Relaxed structures from a DFT study of an ordered alloy with Sn on 1 of 8 Al sites in AlN (P63mc); wurtzite structure, neutral Al7SnN8 cell of symmetry P3m1, in tension along [0001]

They can include metastable forms, forms that only their symmetry keeps from distorting, and reference structures, such as a clean host or a free molecule. Many lattices were held, and may come from another functional.

The crystal with its guest (Al7SnN8), relaxed in r2SCAN with its tensile strain held at 1% and its other strains free:
{"group": "P3m1", "cell": {"a": 6.312, "c": 5.192}, "sites": [["Al", "1a", 0, 0, 0.494], ["Al", "3d", 0.0094, 0.5047, 0.5011], ["Al", "3d", 0.1664, 0.3328, 0.9987], ["N", "1a", 0, 0, 0.8718], ["N", "1c", "2/3", "1/3", 0.4475], ["N", "3d", 0.0325, 0.5163, 0.8651], ["N", "3d", 0.1658, 0.3316, 0.3698], ["Sn", "1c", "2/3", "1/3", 0.9985]]}

The crystal with its guest (Al7SnN8), relaxed in r2SCAN with its tensile strain held at 2.5% and its other strains free:
{"group": "P3m1", "cell": {"a": 6.293, "c": 5.27}, "sites": [["Al", "1a", 0, 0, 0.4944], ["Al", "3d", 0.0091, 0.5046, 0.5022], ["Al", "3d", 0.1665, 0.3329, 0.9996], ["N", "1a", 0, 0, 0.871], ["N", "1c", "2/3", "1/3", 0.4476], ["N", "3d", 0.0318, 0.5159, 0.8637], ["N", "3d", 0.1659, 0.3319, 0.3687], ["Sn", "1c", "2/3", "1/3", 0.0004]]}

The crystal with its guest (Al7SnN8), relaxed in r2SCAN with its tensile strain held at 5% and its other strains free:
{"group": "P3m1", "cell": {"a": 6.266, "c": 5.398}, "sites": [["Al", "1c", "2/3", "1/3", 0.494], ["Al", "3d", 0.1623, 0.3247, 0.5039], ["Al", "3d", 0.3336, 0.1668, 0.0005], ["N", "1b", "1/3", "2/3", 0.4487], ["N", "1c", "2/3", "1/3", 0.8706], ["N", "3d", 0.1513, 0.3025, 0.8617], ["N", "3d", 0.3343, 0.1671, 0.3675], ["Sn", "1b", "1/3", "2/3", 0.0021]]}

The crystal with its guest (Al7SnN8), relaxed in r2SCAN with its tensile strain held at 7.5% and its other strains free:
{"group": "P3m1", "cell": {"a": 6.247, "c": 5.527}, "sites": [["Al", "1b", "1/3", "2/3", 0.4923], ["Al", "3d", 0.3416, 0.1708, 0.5045], ["Al", "3d", 0.5, 0, 0.0007], ["N", "1a", 0, 0, 0.4513], ["N", "1b", "1/3", "2/3", 0.8724], ["N", "3d", 0.0004, 0.5002, 0.3674], ["N", "3d", 0.3635, 0.1818, 0.8602], ["Sn", "1a", 0, 0, 0.0019]]}

The crystal with its guest (Al7SnN8), relaxed in r2SCAN with its tensile strain held at 10% and its other strains free:
{"group": "P3m1", "cell": {"a": 6.232, "c": 5.655}, "sites": [["Al", "1b", "1/3", "2/3", 0.5114], ["Al", "3d", 0.3413, 0.1707, 0.4946], ["Al", "3d", 0.5, 0.0001, 0.9999], ["N", "1a", 0, 0, 0.546], ["N", "1b", "1/3", "2/3", 0.1249], ["N", "3d", 0.363, 0.1815, 0.1404], ["N", "3d", 0.5002, 0.0004, 0.6323], ["Sn", "1a", 0, 0, 0.0001]]}

The crystal with its guest (Al7SnN8), relaxed in r2SCAN with its tensile strain held at 11.25% and its other strains free:
{"group": "P3m1", "cell": {"a": 6.227, "c": 5.719}, "sites": [["Al", "1b", "1/3", "2/3", 0.5199], ["Al", "3d", 0.3411, 0.1706, 0.494], ["Al", "3d", 0.5002, 0.0004, 0.0007], ["N", "1a", 0, 0, 0.5439], ["N", "1b", "1/3", "2/3", 0.1177], ["N", "3d", 0.3628, 0.1814, 0.1407], ["N", "3d", 0.5007, 0.0014, 0.6317], ["Sn", "1a", 0, 0, 0.0014]]}

The crystal with its guest (Al7SnN8), relaxed in r2SCAN with its tensile strain held at 12.5% and its other strains free:
{"group": "P3m1", "cell": {"a": 6.226, "c": 5.784}, "sites": [["Al", "1b", "1/3", "2/3", 0.5364], ["Al", "3d", 0.3409, 0.1704, 0.493], ["Al", "3d", 0.5006, 0.0011, 0.0012], ["N", "1a", 0, 0, 0.5416], ["N", "1b", "1/3", "2/3", 0.1038], ["N", "3d", 0.3627, 0.1813, 0.1409], ["N", "3d", 0.5017, 0.0034, 0.6312], ["Sn", "1a", 0, 0, 0.0032]]}

The crystal with its guest (Al7SnN8), relaxed in r2SCAN with its tensile strain held at 11.87% and its other strains free:
{"group": "P3m1", "cell": {"a": 6.226, "c": 5.751}, "sites": [["Al", "1a", 0, 0, 0.5242], ["Al", "3d", 0.0077, 0.5038, 0.4938], ["Al", "3d", 0.1669, 0.3339, 0.0011], ["N", "1a", 0, 0, 0.114], ["N", "1c", "2/3", "1/3", 0.5428], ["N", "3d", 0.0293, 0.5147, 0.1408], ["N", "3d", 0.1676, 0.3353, 0.6313], ["Sn", "1c", "2/3", "1/3", 0.0022]]}

The crystal with its guest (Al7SnN8), relaxed in PBEsol with its tensile strain held at 1% and its other strains free:
{"group": "P3m1", "cell": {"a": 6.323, "c": 5.198}, "sites": [["Al", "1a", 0, 0, 0.5058], ["Al", "3d", 0.0099, 0.5049, 0.4992], ["Al", "3d", 0.1661, 0.3321, 0.001], ["N", "1a", 0, 0, 0.1286], ["N", "1c", "2/3", "1/3", 0.5573], ["N", "3d", 0.0315, 0.5157, 0.1342], ["N", "3d", 0.1656, 0.3313, 0.63], ["Sn", "1c", "2/3", "1/3", 0.9989]]}

The crystal with its guest (Al7SnN8), relaxed in PBEsol with its tensile strain held at 2.5% and its other strains free:
{"group": "P3m1", "cell": {"a": 6.303, "c": 5.275}, "sites": [["Al", "1b", "1/3", "2/3", 0.4949], ["Al", "3d", 0.0011, 0.5005, 0], ["Al", "3d", 0.3429, 0.1715, 0.5021], ["N", "1a", 0, 0, 0.4424], ["N", "1b", "1/3", "2/3", 0.8706], ["N", "3d", 0.0018, 0.5009, 0.3687], ["N", "3d", 0.3641, 0.182, 0.8642], ["Sn", "1a", 0, 0, 0.0032]]}

The crystal with its guest (Al7SnN8), relaxed in PBEsol with its tensile strain held at 5% and its other strains free:
{"group": "P3m1", "cell": {"a": 6.273, "c": 5.404}, "sites": [["Al", "1c", "2/3", "1/3", 0.5048], ["Al", "3d", 0.1621, 0.3242, 0.4961], ["Al", "3d", 0.3342, 0.1671, 0.9988], ["N", "1b", "1/3", "2/3", 0.5578], ["N", "1c", "2/3", "1/3", 0.1301], ["N", "3d", 0.1518, 0.3036, 0.1379], ["N", "3d", 0.3346, 0.1673, 0.6327], ["Sn", "1b", "1/3", "2/3", 0.9948]]}

The crystal with its guest (Al7SnN8), relaxed in PBEsol with its tensile strain held at 7.5% and its other strains free:
{"group": "P3m1", "cell": {"a": 6.252, "c": 5.533}, "sites": [["Al", "1b", "1/3", "2/3", 0.5059], ["Al", "3d", 0.0007, 0.5004, 0.9984], ["Al", "3d", 0.3423, 0.1711, 0.495], ["N", "1a", 0, 0, 0.5563], ["N", "1b", "1/3", "2/3", 0.1298], ["N", "3d", 0.0007, 0.5004, 0.6335], ["N", "3d", 0.3622, 0.1811, 0.1393], ["Sn", "1a", 0, 0, 0.9936]]}

The crystal with its guest (Al7SnN8), relaxed in PBEsol with its tensile strain held at 10% and its other strains free:
{"group": "P3m1", "cell": {"a": 6.236, "c": 5.661}, "sites": [["Al", "1b", "1/3", "2/3", 0.4911], ["Al", "3d", 0.0005, 0.5002, 0.0012], ["Al", "3d", 0.3419, 0.1709, 0.5055], ["N", "1a", 0, 0, 0.4462], ["N", "1b", "1/3", "2/3", 0.8728], ["N", "3d", 0, 0.5, 0.367], ["N", "3d", 0.3616, 0.1808, 0.8599], ["Sn", "1a", 0, 0, 0.0052]]}

The crystal with its guest (Al7SnN8), relaxed in PBEsol with its tensile strain held at 13.44% and its other strains free:
{"group": "P3m1", "cell": {"a": 6.226, "c": 5.838}, "sites": [["Al", "1c", "2/3", "1/3", 0.5317], ["Al", "3d", 0.1627, 0.3254, 0.4931], ["Al", "3d", 0.3327, 0.1663, 0.0013], ["N", "1b", "1/3", "2/3", 0.549], ["N", "1c", "2/3", "1/3", 0.1078], ["N", "3d", 0.153, 0.306, 0.1407], ["N", "3d", 0.3302, 0.1651, 0.6308], ["Sn", "1b", "1/3", "2/3", 0.9979]]}

The crystal with its guest (Al7SnN8), relaxed in PBEsol with its tensile strain held at 13.13% and its other strains free:
{"group": "P3m1", "cell": {"a": 6.227, "c": 5.822}, "sites": [["Al", "1a", 0, 0, 0.5325], ["Al", "3d", 0.008, 0.504, 0.4929], ["Al", "3d", 0.167, 0.334, 0.0005], ["N", "1a", 0, 0, 0.1071], ["N", "1c", "2/3", "1/3", 0.5487], ["N", "3d", 0.0277, 0.5139, 0.1408], ["N", "3d", 0.1683, 0.3365, 0.6316], ["Sn", "1c", "2/3", "1/3", 0.9983]]}

The crystal with its guest (Al7SnN8), relaxed in PBEsol with its tensile strain held at 12.5% and its other strains free:
{"group": "P3m1", "cell": {"a": 6.227, "c": 5.79}, "sites": [["Al", "1a", 0, 0, 0.5209], ["Al", "3d", 0.0082, 0.5041, 0.4938], ["Al", "3d", 0.1667, 0.3334, 0.0004], ["N", "1a", 0, 0, 0.1169], ["N", "1c", "2/3", "1/3", 0.5501], ["N", "3d", 0.0276, 0.5138, 0.1405], ["N", "3d", 0.1675, 0.335, 0.6317], ["Sn", "1c", "2/3", "1/3", 0.9969]]}

The crystal with its guest (Al7SnN8), relaxed in RPBE with its tensile strain held at 1% and its other strains free:
{"group": "P3m1", "cell": {"a": 6.4, "c": 5.262}, "sites": [["Al", "1b", "1/3", "2/3", 0.5061], ["Al", "3d", 0.0006, 0.5003, 0.0012], ["Al", "3d", 0.343, 0.1715, 0.4989], ["N", "1a", 0, 0, 0.5559], ["N", "1b", "1/3", "2/3", 0.128], ["N", "3d", 0.0019, 0.5009, 0.63], ["N", "3d", 0.3661, 0.183, 0.1346], ["Sn", "1a", 0, 0, 0.9999]]}

The crystal with its guest (Al7SnN8), relaxed in RPBE with its tensile strain held at 2.5% and its other strains free:
{"group": "P3m1", "cell": {"a": 6.381, "c": 5.34}, "sites": [["Al", "1a", 0, 0, 0.494], ["Al", "3d", 0.0094, 0.5047, 0.5023], ["Al", "3d", 0.1664, 0.3327, 0.9995], ["N", "1a", 0, 0, 0.871], ["N", "1c", "2/3", "1/3", 0.4444], ["N", "3d", 0.032, 0.516, 0.8641], ["N", "3d", 0.1659, 0.3318, 0.3689], ["Sn", "1c", "2/3", "1/3", 0.0022]]}

The crystal with its guest (Al7SnN8), relaxed in RPBE with its tensile strain held at 5% and its other strains free:
{"group": "P3m1", "cell": {"a": 6.354, "c": 5.471}, "sites": [["Al", "1b", "1/3", "2/3", 0.5063], ["Al", "3d", 0.0005, 0.5002, 0.9998], ["Al", "3d", 0.3422, 0.1711, 0.4962], ["N", "1a", 0, 0, 0.5548], ["N", "1b", "1/3", "2/3", 0.1291], ["N", "3d", 0.0011, 0.5005, 0.6322], ["N", "3d", 0.3642, 0.1821, 0.1378], ["Sn", "1a", 0, 0, 0.9958]]}

The crystal with its guest (Al7SnN8), relaxed in RPBE with its tensile strain held at 7.5% and its other strains free:
{"group": "P3m1", "cell": {"a": 6.334, "c": 5.601}, "sites": [["Al", "1b", "1/3", "2/3", 0.5084], ["Al", "3d", 0.0004, 0.5002, 0.9997], ["Al", "3d", 0.3418, 0.1709, 0.4952], ["N", "1a", 0, 0, 0.553], ["N", "1b", "1/3", "2/3", 0.1281], ["N", "3d", 0.0004, 0.5002, 0.6324], ["N", "3d", 0.3634, 0.1817, 0.139], ["Sn", "1a", 0, 0, 0.9954]]}

The crystal with its guest (Al7SnN8), relaxed in RPBE with its tensile strain held at 10% and its other strains free:
{"group": "P3m1", "cell": {"a": 6.32, "c": 5.731}, "sites": [["Al", "1b", "1/3", "2/3", 0.514], ["Al", "3d", 0.0002, 0.5001, 0.0011], ["Al", "3d", 0.3414, 0.1707, 0.4949], ["N", "1a", 0, 0, 0.5497], ["N", "1b", "1/3", "2/3", 0.1233], ["N", "3d", 0.3627, 0.1813, 0.1395], ["N", "3d", 0.5002, 0.0004, 0.6313], ["Sn", "1a", 0, 0, 0.9969]]}

The crystal with its guest (Al7SnN8), relaxed in RPBE with its tensile strain held at 8.75% and its other strains free:
{"group": "P3m1", "cell": {"a": 6.326, "c": 5.666}, "sites": [["Al", "1b", "1/3", "2/3", 0.5115], ["Al", "3d", 0.0003, 0.5001, 0.0004], ["Al", "3d", 0.3416, 0.1708, 0.495], ["N", "1a", 0, 0, 0.5514], ["N", "1b", "1/3", "2/3", 0.1254], ["N", "3d", 0.363, 0.1815, 0.1394], ["N", "3d", 0.5, 0, 0.632], ["Sn", "1a", 0, 0, 0.9959]]}

The crystal with its guest (Al7SnN8), relaxed in RPBE with its tensile strain held at 11.87% and its other strains free:
{"group": "P3m1", "cell": {"a": 6.315, "c": 5.829}, "sites": [["Al", "1a", 0, 0, 0.5375], ["Al", "3d", 0.0075, 0.5038, 0.4933], ["Al", "3d", 0.167, 0.3341, 0.002], ["N", "1a", 0, 0, 0.1038], ["N", "1c", "2/3", "1/3", 0.5471], ["N", "3d", 0.0289, 0.5145, 0.1401], ["N", "3d", 0.1683, 0.3366, 0.6304], ["Sn", "1c", "2/3", "1/3", 0.9984]]}

The crystal with its guest (Al7SnN8), relaxed in RPBE with its tensile strain held at 11.25% and its other strains free:
{"group": "P3m1", "cell": {"a": 6.315, "c": 5.796}, "sites": [["Al", "1b", "1/3", "2/3", 0.5256], ["Al", "3d", 0.3411, 0.1705, 0.494], ["Al", "3d", 0.5001, 0.0003, 0.0018], ["N", "1a", 0, 0, 0.5483], ["N", "1b", "1/3", "2/3", 0.1134], ["N", "3d", 0.3623, 0.1812, 0.1399], ["N", "3d", 0.5009, 0.0018, 0.6307], ["Sn", "1a", 0, 0, 0.9976]]}
